Relaxed structures from a DFT study of an O vacancy near the interface of amorphous ZrO2 on amorphous Al2O3

They can include metastable forms and reference structures, such as a clean host or a free molecule. Learned potentials proposed many of the starting structures, and made any amorphous part.

A reaction's end (Al52HO157Zr40, charge +1), relaxed in r2SCAN:
250
Lattice="11 0 0 0 11 0 0 0 23.5601" pbc="T T T"
O 0.696 4.496 0.133
Al 3.28 7.121 0.07
Zr 0.016 6.546 0.151
Zr 4.611 2.238 0.409
Zr 1.107 9.451 0.371
O 9.601 3.08 0.51
O 3.722 5.393 0.541
O 7.076 7.232 0.514
O 2.305 0.134 0.575
Zr 8.118 1.778 0.811
O 10.095 8.272 1.048
Zr 4.478 9.967 1.035
Zr 8.037 8.892 1.059
O 1.659 7.539 1.27
O 4.373 7.755 1.407
O 8.588 10.922 1.429
O 7.439 4.96 1.579
O 0.841 1.917 1.664
O 6.309 9.796 1.755
Zr 5.354 5.767 1.855
O 4.34 1.054 1.986
O 5 3.648 1.992
Zr 0.001 3.782 2.144
O 10.211 5.846 2.113
O 0.765 9.791 2.394
O 6.971 1.601 2.6
O 3.342 9.85 2.719
Zr 2.083 0.571 2.761
O 1.623 4.292 3.056
Zr 10.659 8.029 3.051
O 8.506 8.919 3.115
Zr 2.979 7.903 3.234
Zr 8.302 5.327 3.374
O 3.947 6.118 3.358
O 6.659 6.681 3.367
Zr 7.437 10.76 3.428
Zr 5.182 2.36 3.571
O 9.498 3.577 3.566
O 1.265 7.032 3.895
O 3.299 1.571 4.116
O 9.077 0.708 4.224
O 6.956 3.906 4.205
O 9.402 6.946 4.399
O 0.993 0.718 4.487
O 6.068 9.557 4.455
Zr 2.663 4.977 4.582
O 4.409 3.885 4.679
Zr 7.467 7.926 4.868
Zr 8.366 2.489 5.018
O 10.937 8.946 4.973
O 6.484 1.442 5.169
O 3.438 8.342 5.172
Zr 10.424 10.808 5.528
O 1.825 3.385 5.648
O 7.522 5.967 5.705
O 8.505 9.626 5.659
Zr 5.843 4.719 5.948
Zr 2.357 1.402 5.975
O 1.583 5.912 6.143
Zr 10.882 7.146 6.079
Zr 4.785 9.438 6.123
O 4.175 0.407 6.279
O 10.06 1.978 6.285
O 10.175 5.169 6.289
O 4.162 5.878 6.394
O 7.696 3.453 6.709
O 6.505 8.308 6.661
O 1.335 10.846 6.809
O 4.869 3.242 7.181
Zr 0.721 4.113 7.192
Zr 5.786 1.412 7.388
Zr 8.481 5.242 7.536
O 1.093 8.074 7.489
O 7.82 0.809 7.631
Zr 2.907 6.881 7.584
Zr 7.827 9.689 7.574
O 9.952 10.45 7.599
O 9.357 7.319 7.663
O 1.536 2.325 7.928
O 3.77 8.716 7.946
O 5.842 10.364 7.932
O 6.41 5.308 7.958
Zr 9.596 1.609 8.252
O 9.993 3.753 8.438
O 1.539 5.453 8.529
Zr 0.77 9.881 8.471
O 3.926 0.981 8.867
Zr 5.123 4.208 9.006
O 6.163 2.392 9.229
O 4.054 6.058 9.385
O 0.06 0.726 9.546
O 8.351 9.294 9.514
Zr 4.323 10.021 9.499
O 8.541 5.587 9.582
O 3.232 3.619 9.739
H 1.264 7.57 9.736
Zr 2.247 1.744 9.783
Zr 9.398 7.448 9.926
O 2.235 10.321 9.94
O 8.968 2.156 10.127
O 0.028 8.692 10.06
O 2.11 7.411 10.202
O 5.75 8.53 10.218
Zr 2.16 5.232 10.447
O 0.84 3.689 10.64
Zr 9.595 4.075 10.621
O 5.749 10.947 10.77
Zr 5.615 1.907 11.132
O 5.59 4.084 11.069
O 10.611 6.066 11.086
Zr 4.625 7.148 11.062
Zr 7.279 9.67 11.233
Zr 10.182 0.889 11.481
O 3.691 1.656 11.462
O 8.445 7.89 11.63
Zr 1.527 9.005 11.668
O 1.28 1.438 11.793
O 8.194 0.386 11.948
O 8.258 4.452 12.147
O 3.199 5.99 12.129
O 6.227 6.556 12.237
O 10.178 2.761 12.276
Al 6.548 4.809 12.302
O 10.932 10.126 12.328
Al 0.888 3.184 12.386
Al 2.742 1.251 12.927
Al 10.775 6.283 12.862
O 6.459 2.154 12.959
O 1.12 7.474 13.032
O 0.701 4.802 13.2
Al 7.578 7.373 13.162
O 6.959 9.125 13.192
O 2.13 10.462 13.373
Al 8.101 1.378 13.541
O 2.238 2.928 13.549
O 9.119 6.324 13.688
O 4.242 0.662 13.832
Al 2.753 6.618 13.783
O 9.81 0.773 13.857
O 6.638 4.646 14.062
O 3.566 8.215 14.11
Al 0.309 10.706 14.082
Al 8.421 4.58 14.17
Al 5.609 1.56 14.431
Al 3.589 10.028 14.438
O 8.645 2.848 14.476
O 4.393 5.893 14.608
O 7.021 0.496 14.729
Al 1.536 4.101 14.848
O 6.786 7.327 14.918
Al 6.852 9.729 14.861
O 0.861 1.212 15.064
Al 10.22 2.143 15.102
O 1.969 5.843 15.24
Al 4.918 7.555 15.172
Al 5.401 4.653 15.305
O 5.179 9.507 15.439
O 10.814 9.653 15.4
O 10.83 3.853 15.478
O 5.198 2.864 15.554
O 8.224 9.194 15.833
O 3.028 10.778 15.949
O 8.429 5.227 15.975
Al 8.201 7.326 16.107
Al 2.182 1.333 16.234
O 2.377 3.19 16.174
O 9.977 7.094 16.387
O 9.635 1.229 16.505
Al 10.237 5.2 16.614
Al 9.318 10.428 16.554
Al 0.058 8.464 16.688
O 4.324 7.366 16.835
Al 2.258 6.254 16.989
O 5.845 4.907 17.06
Al 4.334 10.31 17.171
Al 5.483 2.434 17.318
O 1.628 7.924 17.333
O 5.261 0.763 17.358
O 7.231 2.854 17.521
Al 7.634 4.659 17.504
O 0.713 5.505 17.535
Al 8.492 1.662 17.748
O 7.349 7.169 17.682
O 10.342 9.698 17.819
O 8.01 10.979 17.81
O 2.461 1.54 17.94
Al 2.516 3.385 17.967
Al 5.604 7.636 18
O 9.567 4.368 18.103
O 3.183 5.179 18.07
O 5.544 9.366 18.193
O 2.974 10.07 18.393
O 4.387 3.164 18.588
Al 4.891 4.985 18.637
Al 2.13 8.655 18.875
Al 6.909 10.214 18.912
O 1.142 3.542 19.134
Al 0.128 5.048 19.215
O 7.593 5.108 19.246
O 9.101 2.057 19.324
O 5.3 6.592 19.362
Al 10.678 10.373 19.425
Al 2.66 0.5 19.451
Al 7.996 6.941 19.459
O 0.834 0.629 19.744
O 9.73 6.832 19.651
O 7.662 8.823 19.712
Al 8.791 3.834 19.776
O 0.672 8.98 19.837
O 1.115 6.232 20.161
O 3.04 7.91 20.159
O 6.675 0.417 20.267
Al 0.967 2.305 20.388
O 5.324 4.431 20.449
O 2.721 1.994 20.474
Al 3.953 3.206 20.575
Al 10.998 7.543 20.593
O 9.424 10.78 20.569
Al 8.236 1.274 20.718
O 10.236 4.232 20.735
O 3.724 10.625 20.761
Al 2.678 6.301 20.999
O 7.816 3.041 21.067
Al 5.692 6.074 21.181
O 7.254 6.931 21.189
O 2.959 4.518 21.34
Al 5.252 0.275 21.44
Al 7.227 8.671 21.417
Al 3.943 8.87 21.382
O 5.04 2.216 21.594
O 5.644 9.352 21.698
Al 6.35 3.456 21.847
O 4.301 6.945 21.94
O 0.41 2.395 22.094
O 0.044 8.059 22.298
Al 9.5 10.613 22.319
O 8.427 0.991 22.491
Al 10.312 3.84 22.541
O 6.334 5.061 22.61
O 8.383 9.274 22.6
O 1.928 6.342 22.654
O 9.387 5.491 22.938
O 3.089 8.915 23.04
Al 2.461 4.534 23.107
O 0.035 10.945 23.075
O 5.085 0.34 23.221
O 2.727 2.761 23.432
Al 1.24 1.515 23.484
O 6.56 2.69 23.506
Al 7.72 5.694 23.505

A reaction's end (Al52HO157Zr40, charge +1), relaxed in r2SCAN:
250
Lattice="11 0 0 0 11 0 0 0 23.5601" pbc="T T T"
O 0.71 4.5 0.13
Zr 0.032 6.55 0.145
Al 3.292 7.125 0.056
Zr 4.623 2.253 0.412
Zr 1.123 9.456 0.366
O 9.615 3.088 0.503
O 3.735 5.4 0.533
O 7.092 7.23 0.512
O 2.321 0.143 0.569
Zr 8.129 1.797 0.799
Zr 4.491 9.976 1.011
O 10.117 8.276 1.052
Zr 8.059 8.88 1.057
O 1.683 7.544 1.248
O 4.389 7.764 1.389
O 8.591 10.937 1.429
O 7.458 4.962 1.574
O 0.852 1.919 1.661
O 6.324 9.791 1.729
Zr 5.368 5.782 1.851
O 4.364 1.075 1.989
O 5.016 3.671 1.989
Zr 0.014 3.787 2.145
O 10.231 5.848 2.11
O 0.799 9.784 2.393
O 6.994 1.643 2.6
O 3.371 9.871 2.698
Zr 2.1 0.581 2.76
O 1.634 4.289 3.062
Zr 10.689 8.018 3.057
O 8.524 8.933 3.115
Zr 2.999 7.919 3.201
Zr 8.311 5.333 3.37
O 3.967 6.138 3.354
O 6.683 6.692 3.364
Zr 7.447 10.786 3.366
Zr 5.185 2.401 3.582
O 9.507 3.571 3.563
O 1.309 7.005 3.86
O 3.297 1.609 4.109
O 6.972 3.94 4.221
O 9.048 0.675 4.286
O 9.419 6.947 4.4
O 1.002 0.722 4.487
O 6.123 9.613 4.457
Zr 2.648 5.027 4.581
O 4.412 3.934 4.679
Zr 7.484 7.948 4.873
Zr 8.377 2.5 5.033
O 10.996 8.942 4.957
O 3.469 8.394 5.12
O 6.467 1.502 5.181
Zr 10.455 10.791 5.549
O 1.833 3.431 5.663
O 7.519 6.008 5.745
O 8.602 9.523 5.72
Zr 2.355 1.438 5.975
Zr 5.833 4.767 5.964
Zr 10.854 7.165 6.111
Zr 4.788 9.482 6.091
O 1.573 5.953 6.161
O 4.177 0.449 6.271
O 10.074 1.99 6.284
O 10.168 5.174 6.301
O 4.151 5.924 6.431
O 7.682 3.458 6.721
O 6.494 8.359 6.659
O 1.345 10.883 6.826
O 4.85 3.276 7.175
Zr 0.731 4.157 7.212
Zr 5.818 1.477 7.353
O 1.101 8.114 7.472
O 7.849 0.818 7.603
Zr 8.474 5.243 7.565
Zr 2.888 6.925 7.63
Zr 7.841 9.714 7.58
O 9.982 10.454 7.629
O 9.393 7.307 7.701
O 1.522 2.361 7.935
O 3.755 8.784 7.917
O 5.835 10.424 7.925
O 6.407 5.311 7.987
Zr 9.636 1.613 8.251
O 9.998 3.76 8.446
Zr 0.817 9.873 8.496
O 1.515 5.531 8.556
O 3.93 1.051 8.856
Zr 5.08 4.221 9.016
O 6.171 2.422 9.212
O 4.074 6.089 9.419
Zr 4.343 10.119 9.419
O 8.332 9.269 9.505
O 0.089 0.746 9.557
O 8.579 5.601 9.603
Zr 2.238 1.824 9.8
O 3.18 3.697 9.765
Zr 9.465 7.459 9.93
O 2.282 10.357 9.949
O 8.974 2.149 10.122
O 0.067 8.732 10.083
O 5.646 8.568 10.242
O 2.38 7.511 10.401
Zr 2.082 5.367 10.491
Zr 9.6 4.061 10.626
O 0.822 3.722 10.655
O 5.763 10.97 10.731
Zr 5.632 1.929 11.123
O 5.586 4.082 11.061
O 10.68 6.083 11.096
Zr 4.471 7.217 11.095
Zr 7.266 9.659 11.222
Zr 10.188 0.874 11.481
O 3.705 1.678 11.462
O 8.445 7.883 11.614
Zr 1.526 8.983 11.641
H 3.666 9.038 11.629
O 1.287 1.45 11.789
O 8.194 0.364 11.939
O 8.246 4.46 12.142
O 3.237 5.882 12.211
O 6.18 6.571 12.2
O 10.174 2.748 12.279
Al 6.529 4.836 12.285
O 10.915 10.104 12.327
Al 0.885 3.192 12.389
Al 2.747 1.256 12.922
Al 10.779 6.29 12.885
O 6.465 2.14 12.954
O 1.138 7.467 13.049
Al 7.553 7.363 13.132
O 0.682 4.798 13.222
O 6.938 9.118 13.174
O 2.13 10.455 13.362
Al 8.103 1.366 13.533
O 2.229 2.922 13.557
O 9.11 6.326 13.68
O 4.244 0.65 13.824
Al 2.768 6.58 13.815
O 9.812 0.763 13.851
O 6.627 4.651 14.046
O 3.587 8.197 14.083
Al 0.31 10.689 14.074
Al 8.41 4.573 14.151
Al 5.612 1.547 14.425
Al 3.585 10.02 14.434
O 8.644 2.841 14.468
O 7.023 0.482 14.721
O 4.391 5.887 14.655
Al 1.532 4.085 14.858
O 6.784 7.328 14.903
Al 6.852 9.714 14.85
O 0.86 1.197 15.063
Al 10.22 2.133 15.096
Al 4.924 7.551 15.179
Al 5.408 4.64 15.307
O 1.962 5.826 15.256
O 5.178 9.501 15.434
O 10.816 9.642 15.397
O 10.831 3.834 15.49
O 5.208 2.853 15.55
O 8.227 9.184 15.822
O 3.028 10.766 15.946
O 8.426 5.219 15.965
Al 8.204 7.314 16.09
Al 2.18 1.322 16.233
O 2.383 3.178 16.177
O 9.98 7.082 16.378
O 9.634 1.219 16.498
Al 9.318 10.419 16.548
Al 10.236 5.189 16.61
Al 0.057 8.454 16.685
O 4.326 7.381 16.842
Al 2.251 6.243 16.999
O 5.85 4.899 17.06
Al 4.338 10.3 17.166
Al 5.487 2.426 17.316
O 1.628 7.916 17.331
O 5.26 0.756 17.352
O 7.235 2.847 17.522
Al 7.639 4.653 17.501
O 0.708 5.497 17.538
Al 8.497 1.656 17.745
O 7.355 7.168 17.673
O 10.342 9.69 17.815
O 8.013 10.974 17.805
O 2.464 1.53 17.939
Al 2.521 3.375 17.968
Al 5.613 7.637 18
O 9.563 4.361 18.098
O 3.186 5.175 18.074
O 5.55 9.366 18.195
O 2.978 10.064 18.389
O 4.392 3.159 18.586
Al 4.897 4.983 18.634
Al 2.134 8.65 18.869
Al 6.915 10.213 18.91
O 1.145 3.536 19.133
Al 0.131 5.042 19.216
O 7.597 5.108 19.244
O 9.111 2.052 19.319
Al 2.668 0.493 19.448
O 5.31 6.59 19.359
Al 10.683 10.367 19.42
Al 8.003 6.94 19.453
O 9.736 6.829 19.646
O 0.841 0.622 19.744
O 7.669 8.822 19.709
Al 8.795 3.83 19.77
O 0.678 8.976 19.831
O 1.121 6.229 20.156
O 3.049 7.909 20.151
O 6.685 0.417 20.264
Al 0.975 2.297 20.385
O 5.33 4.431 20.444
O 2.729 1.989 20.471
Al 3.959 3.204 20.568
Al 0.004 7.54 20.588
O 9.432 10.776 20.565
Al 8.245 1.273 20.713
O 10.239 4.232 20.73
O 3.739 10.624 20.752
Al 2.687 6.3 20.989
O 7.821 3.038 21.058
Al 5.703 6.076 21.174
O 7.264 6.934 21.186
O 2.968 4.517 21.333
Al 5.261 0.282 21.435
Al 7.238 8.673 21.416
Al 3.956 8.87 21.371
O 5.049 2.218 21.585
O 5.655 9.355 21.703
Al 6.356 3.46 21.835
O 4.312 6.949 21.932
O 0.421 2.397 22.091
O 0.05 8.06 22.292
Al 9.512 10.615 22.315
O 8.44 0.994 22.486
Al 10.328 3.845 22.536
O 6.346 5.063 22.602
O 1.94 6.343 22.642
O 8.396 9.275 22.601
O 9.402 5.496 22.932
O 3.1 8.922 23.026
Al 2.474 4.539 23.101
O 0.044 10.948 23.076
O 5.099 0.357 23.216
O 2.738 2.767 23.43
Al 1.254 1.521 23.482
O 6.57 2.7 23.497
Al 7.733 5.692 23.497

A reaction's end (Al52HO157Zr40, charge +1), relaxed in HSE06:
250
Lattice="11 0 0 0 11 0 0 0 23.5601" pbc="T T T"
Al 3.291 7.123 0.068
O 0.706 4.498 0.154
Zr 0.028 6.543 0.162
Zr 4.615 2.231 0.423
Zr 1.11 9.455 0.383
O 9.607 3.075 0.517
O 3.739 5.4 0.547
O 7.124 7.239 0.489
O 2.296 0.143 0.587
Zr 8.117 1.8 0.797
Zr 8.063 8.871 1.044
Zr 4.481 9.97 1.026
O 10.11 8.262 1.065
O 1.668 7.551 1.254
O 4.38 7.75 1.412
O 8.563 10.942 1.421
O 7.428 4.974 1.582
O 0.851 1.928 1.684
O 6.319 9.772 1.709
Zr 5.342 5.757 1.886
O 4.37 1.056 1.996
O 4.997 3.653 2.004
O 10.222 5.835 2.113
Zr 0.004 3.795 2.164
O 0.769 9.793 2.387
O 6.991 1.645 2.617
O 3.335 9.855 2.682
Zr 2.075 0.568 2.765
O 1.596 4.296 3.112
Zr 10.679 8.028 3.071
O 8.515 8.935 3.107
Zr 2.995 7.907 3.203
Zr 7.445 10.776 3.323
Zr 8.298 5.339 3.368
O 3.947 6.119 3.365
O 6.682 6.69 3.373
Zr 5.166 2.391 3.597
O 9.485 3.573 3.561
O 1.3 7.04 3.864
O 3.275 1.597 4.106
O 6.973 3.959 4.224
O 8.997 0.653 4.311
O 9.414 6.948 4.396
O 0.986 0.701 4.49
O 6.151 9.647 4.464
Zr 2.659 5.002 4.604
O 4.418 3.926 4.692
Zr 7.492 7.957 4.875
Zr 8.351 2.498 5.025
O 10.981 8.943 4.959
O 3.513 8.403 5.088
O 6.421 1.567 5.22
Zr 10.427 10.788 5.561
O 1.844 3.422 5.691
O 7.518 6.027 5.757
O 8.621 9.486 5.751
Zr 2.325 1.42 5.966
Zr 5.855 4.758 5.976
Zr 10.876 7.169 6.114
Zr 4.796 9.49 6.084
O 1.597 5.957 6.16
O 4.145 0.446 6.284
O 10.041 1.95 6.277
O 10.208 5.184 6.313
O 4.165 5.912 6.449
O 6.493 8.383 6.642
O 7.725 3.492 6.695
O 1.302 10.888 6.832
O 4.876 3.291 7.189
Zr 0.752 4.164 7.231
Zr 5.789 1.476 7.367
Zr 8.503 5.252 7.548
O 1.122 8.118 7.465
O 7.825 0.829 7.617
Zr 2.904 6.919 7.624
Zr 7.826 9.736 7.577
O 9.957 10.462 7.641
O 9.439 7.277 7.709
O 1.526 2.357 7.94
O 3.779 8.769 7.897
O 5.818 10.425 7.91
O 6.432 5.296 7.986
Zr 9.632 1.609 8.246
O 10.021 3.749 8.435
Zr 0.794 9.87 8.498
O 1.551 5.527 8.551
O 3.928 1.043 8.874
Zr 5.105 4.233 9.018
O 6.153 2.422 9.211
O 4.085 6.082 9.444
Zr 4.343 10.11 9.399
O 8.287 9.222 9.48
O 0.083 0.735 9.551
O 8.599 5.588 9.583
Zr 2.246 1.83 9.797
O 3.201 3.685 9.76
Zr 9.457 7.445 9.927
O 2.28 10.32 9.922
O 8.996 2.152 10.112
O 0.057 8.717 10.073
O 5.601 8.582 10.272
O 2.383 7.491 10.414
Zr 2.12 5.354 10.478
Zr 9.61 4.061 10.618
O 0.843 3.74 10.657
O 5.778 10.975 10.697
Zr 5.603 1.921 11.107
O 5.595 4.065 11.056
O 10.655 6.076 11.097
Zr 4.451 7.221 11.119
Zr 7.258 9.651 11.213
Zr 10.195 0.88 11.474
O 3.692 1.663 11.464
O 8.433 7.883 11.601
Zr 1.51 8.966 11.635
H 3.625 9.018 11.667
O 1.285 1.453 11.769
O 8.213 0.338 11.916
O 8.25 4.456 12.122
O 3.23 5.872 12.216
O 6.172 6.562 12.187
O 10.179 2.752 12.253
Al 6.537 4.831 12.27
O 10.925 10.111 12.314
Al 0.883 3.196 12.386
Al 2.731 1.246 12.922
O 6.455 2.108 12.927
Al 10.771 6.277 12.879
O 1.125 7.46 13.038
Al 7.546 7.356 13.119
O 0.67 4.79 13.234
O 6.932 9.11 13.156
O 2.119 10.451 13.364
Al 8.096 1.35 13.511
O 2.205 2.905 13.563
O 9.099 6.317 13.673
O 4.226 0.648 13.829
O 9.815 0.769 13.828
Al 2.758 6.57 13.822
O 6.625 4.647 14.03
Al 8.406 4.567 14.139
O 3.569 8.188 14.095
Al 0.3 10.684 14.071
Al 5.608 1.534 14.411
O 8.636 2.832 14.44
Al 3.572 10.016 14.439
O 7.018 0.465 14.697
O 4.388 5.886 14.657
Al 6.843 9.696 14.836
Al 1.509 4.071 14.864
O 6.779 7.335 14.895
O 0.84 1.185 15.076
Al 10.202 2.124 15.089
Al 4.913 7.55 15.183
Al 5.41 4.638 15.296
O 1.953 5.811 15.261
O 5.168 9.499 15.42
O 10.796 9.638 15.394
O 5.212 2.85 15.531
O 10.81 3.824 15.496
O 8.213 9.181 15.824
O 8.413 5.212 15.965
O 3.016 10.759 15.951
Al 8.192 7.312 16.089
Al 2.165 1.312 16.236
O 2.363 3.164 16.183
O 9.965 7.08 16.38
O 9.596 1.213 16.483
Al 9.302 10.415 16.548
Al 10.213 5.179 16.616
Al 0.041 8.455 16.686
O 4.336 7.384 16.845
Al 2.214 6.227 17.004
O 5.836 4.886 17.055
Al 4.328 10.303 17.17
O 5.241 0.764 17.339
Al 5.473 2.433 17.302
O 1.609 7.905 17.338
O 7.219 2.845 17.52
Al 7.623 4.649 17.505
O 0.679 5.489 17.548
Al 8.475 1.65 17.742
O 7.349 7.157 17.675
O 10.339 9.7 17.813
O 8.002 10.968 17.812
O 2.443 1.52 17.942
Al 2.507 3.363 17.974
Al 5.612 7.638 18.003
O 9.543 4.355 18.104
O 3.164 5.169 18.067
O 5.545 9.37 18.193
O 2.968 10.055 18.396
O 4.375 3.16 18.577
Al 4.874 4.982 18.624
Al 2.118 8.642 18.878
Al 6.908 10.206 18.918
O 1.134 3.532 19.143
Al 0.113 5.035 19.23
O 7.583 5.101 19.247
O 9.086 2.045 19.315
O 5.292 6.584 19.354
Al 10.672 10.366 19.424
Al 2.653 0.487 19.451
Al 7.995 6.929 19.457
O 9.726 6.808 19.666
O 7.662 8.815 19.709
O 0.832 0.617 19.761
Al 8.778 3.819 19.772
O 0.653 8.964 19.832
O 1.109 6.215 20.174
O 3.021 7.907 20.173
O 6.671 0.405 20.274
Al 0.971 2.296 20.397
O 5.308 4.427 20.443
O 2.724 1.987 20.466
Al 3.945 3.206 20.577
Al 10.994 7.527 20.602
O 9.422 10.779 20.569
Al 8.228 1.268 20.712
O 10.223 4.205 20.74
O 3.721 10.618 20.758
Al 2.674 6.295 21.01
O 7.796 3.025 21.051
Al 5.692 6.069 21.168
O 7.246 6.936 21.177
Al 5.243 0.27 21.439
O 2.957 4.513 21.353
Al 7.226 8.671 21.414
Al 3.941 8.867 21.382
O 5.031 2.217 21.599
O 5.641 9.351 21.696
Al 6.341 3.452 21.839
O 4.301 6.942 21.935
O 0.429 2.397 22.109
O 0.044 8.035 22.308
Al 9.502 10.624 22.317
O 8.438 1.005 22.49
Al 10.325 3.839 22.554
O 6.354 5.057 22.589
O 8.383 9.286 22.598
O 1.935 6.334 22.667
O 9.403 5.483 22.95
O 3.103 8.922 23.049
Al 2.473 4.536 23.12
O 0.032 10.931 23.086
O 5.062 0.343 23.218
Al 1.247 1.529 23.507
O 6.552 2.687 23.506
O 2.743 2.767 23.455
Al 7.729 5.684 23.503
